Relaxed structures: Im-3m Nb(110) on Ia-3 Lu2O3(110)

9 cells of Nb(110) on 1 of Lu2O3(110), with [1-1-5] along [1-1-1]; the film is strained by +3.6% and +3.6% in the plane and −5.1% along its normal. The learned potential PET-MAD placed the film on the substrate, for up to three pairs of terminations. DFT then relaxed up to 6 Å on each side of the interface, with the rest of the substrate held and the rest of the film rigid, and the same atoms of each slab alone.

The strained slab of Im-3m Nb(110) alone (Nb45), relaxed in r2SCAN+rVV10:
45
Lattice="8.8676 0 0 -2.9559 8.3605 0 0 0 22.4" pbc="T T F"
Nb 2.048 0.41 6.845
Nb 7.63 1.338 6.845
Nb 4.345 2.267 6.844
Nb 1.062 3.196 6.845
Nb 6.644 4.123 6.844
Nb 3.363 5.053 6.844
Nb 0.079 5.985 6.845
Nb 5.659 6.91 6.846
Nb 2.375 7.843 6.845
Nb 0.41 0.873 8.979
Nb 5.993 1.803 8.979
Nb 2.709 2.731 8.979
Nb -0.576 3.66 8.979
Nb 5.008 4.589 8.979
Nb 1.724 5.518 8.979
Nb -1.561 6.447 8.979
Nb 4.022 7.376 8.979
Nb 0.738 8.305 8.98
Nb 2.056 0.407 11.2
Nb 7.64 1.336 11.2
Nb 4.355 2.265 11.2
Nb 1.071 3.194 11.2
Nb 6.654 4.123 11.2
Nb 3.37 5.052 11.2
Nb 0.086 5.981 11.2
Nb 5.669 6.91 11.2
Nb 2.385 7.839 11.2
Nb 0.414 0.875 13.448
Nb 5.998 1.804 13.448
Nb 2.713 2.733 13.448
Nb -0.571 3.662 13.448
Nb 5.012 4.591 13.448
Nb 1.728 5.52 13.448
Nb -1.556 6.449 13.448
Nb 4.027 7.378 13.448
Nb 0.743 8.307 13.448
Nb 2.056 0.414 15.565
Nb 7.639 1.343 15.565
Nb 4.355 2.272 15.565
Nb 1.07 3.201 15.565
Nb 6.654 4.13 15.565
Nb 3.369 5.059 15.565
Nb 0.085 5.988 15.565
Nb 5.668 6.917 15.565
Nb 2.384 7.846 15.565

The interface (Lu40Nb45O60), relaxed in r2SCAN+rVV10:
145
Lattice="8.8676 0 0 -2.9559 8.3605 0 0 0 40.96" pbc="T T F"
O 4.967 0.748 6.61
O 5.231 7.742 6.611
Lu 1.667 4.94 6.683
O 3.803 4.956 6.688
O -0.438 5.33 6.778
Lu 4.214 2.812 6.875
Lu -1.708 7.018 6.896
O 1.951 2.932 6.952
O 6.278 3.157 7.003
Lu 7.052 1.133 7.056
Lu 4.241 6.384 8.189
O -0.742 8.266 8.22
Lu -1.437 4.136 8.441
O 1.949 6.173 8.35
O -0.464 2.188 8.505
Lu 1.444 8.334 8.524
O 6.373 6.112 8.618
Lu 1.635 1.945 8.822
O 6.568 0.085 8.881
O 3.904 2.103 8.865
O 6.369 3.146 10.231
O 3.954 5.439 10.203
Lu -1.287 7.152 10.183
O -0.446 5.077 10.324
Lu 7.564 1.327 10.394
Lu 1.678 5.506 10.416
O 1.973 3.367 10.484
O 0.82 0.745 10.58
Lu 4.249 3.291 10.632
O 0.807 7.6 10.567
O 3.788 8.356 11.905
Lu 7.194 4.319 11.985
O -2.252 6.504 11.99
O 3.659 1.77 12.14
Lu 1.478 2.09 12.225
Lu 4.434 6.27 12.225
O -0.704 2.41 12.31
O 5.079 4.185 12.545
O 2.252 6.037 12.46
Lu 1.674 8.222 12.465
Lu 7.586 0.906 13.795
O 2.123 3.41 13.871
O -0.832 4.946 13.879
O 0.971 0.819 13.956
Lu 4.238 2.858 14.035
Lu -1.674 7.038 14.035
O 0.449 7.459 14.114
O 5.463 1.048 14.199
O 4.941 7.134 14.191
Lu 1.282 5.364 14.275
O 5.208 4.094 15.525
O 7.896 2.046 15.61
Lu 1.282 2.229 15.605
Lu 4.434 0 15.845
Lu -1.478 4.18 15.845
O 2.507 6.411 15.76
O 3.405 1.95 15.93
Lu 4.63 6.132 16.085
O -1.985 6.315 16.08
O 0.703 4.267 16.165
Lu 4.63 2.997 17.415
O 0.971 1.226 17.499
O 0.449 7.312 17.491
O 5.463 0.901 17.576
Lu 7.586 1.322 17.655
Lu 1.674 5.503 17.655
O 4.941 7.541 17.734
O 6.744 3.414 17.811
O 3.788 4.951 17.819
Lu -1.674 7.454 17.895
O 0.835 4.172 19.148
Lu 4.234 0.14 19.214
O 3.652 2.312 19.219
O 6.608 5.961 19.381
Lu 4.426 6.279 19.435
Lu 1.47 2.087 19.455
O 2.239 6.587 19.556
O 8.16 1.853 19.721
Lu -1.276 4.048 19.678
O 2.12 0.001 19.817
O 5.067 0.748 21.098
O 3.918 4.973 21.089
Lu 1.69 5.064 21.056
O 5.066 7.593 21.101
Lu 4.254 2.855 21.272
O 6.386 3.291 21.333
Lu -1.709 7.072 21.302
O 1.98 2.938 21.41
O -0.444 5.3 21.413
Lu 7.164 1.187 21.597
Lu 4.222 6.373 22.723
O 2.072 6.075 22.941
O -0.909 8.27 22.908
Lu -1.452 4.246 22.974
Lu 1.375 8.201 22.973
O -0.559 2.242 23.125
Lu 1.623 1.95 23.244
O 3.939 2.024 23.216
O 6.275 6.076 23.227
O 3.55 8.338 23.3
Nb -2.045 7.43 24.936
Nb 4.466 2.526 25.144
Nb 2.39 5.593 25.135
Nb 7.631 2.408 25.351
Nb 5.459 5.149 25.386
Nb 3.55 8.125 25.377
Nb -0.382 5.264 25.802
Nb 0.57 8.172 25.837
Nb 1.735 2.893 25.915
Nb 8.479 1.002 27.513
Nb 3.553 3.996 27.644
Nb 4.518 6.664 27.608
Nb 5.542 1.152 27.683
Nb 6.453 3.82 27.656
Nb -1.484 6.666 27.7
Nb 2.576 1.149 27.808
Nb 0.51 3.886 27.833
Nb 1.616 6.728 27.752
Nb 1.542 2.514 29.897
Nb 4.498 2.514 29.897
Nb 7.454 2.514 29.897
Nb -0.428 5.301 29.897
Nb 2.528 5.301 29.897
Nb 5.484 5.301 29.897
Nb -2.399 8.088 29.897
Nb 0.557 8.088 29.897
Nb 3.513 8.088 29.897
Nb 2.531 1.122 32.145
Nb 5.487 1.122 32.145
Nb 8.443 1.122 32.145
Nb 0.56 3.909 32.145
Nb 3.516 3.909 32.145
Nb 6.472 3.909 32.145
Nb -1.41 6.696 32.145
Nb 1.546 6.696 32.145
Nb 4.501 6.696 32.145
Nb 1.549 2.516 34.262
Nb 4.505 2.516 34.262
Nb 7.461 2.516 34.262
Nb -0.421 5.303 34.262
Nb 2.534 5.303 34.262
Nb 5.49 5.303 34.262
Nb -2.392 8.09 34.262
Nb 0.564 8.09 34.262
Nb 3.52 8.09 34.262
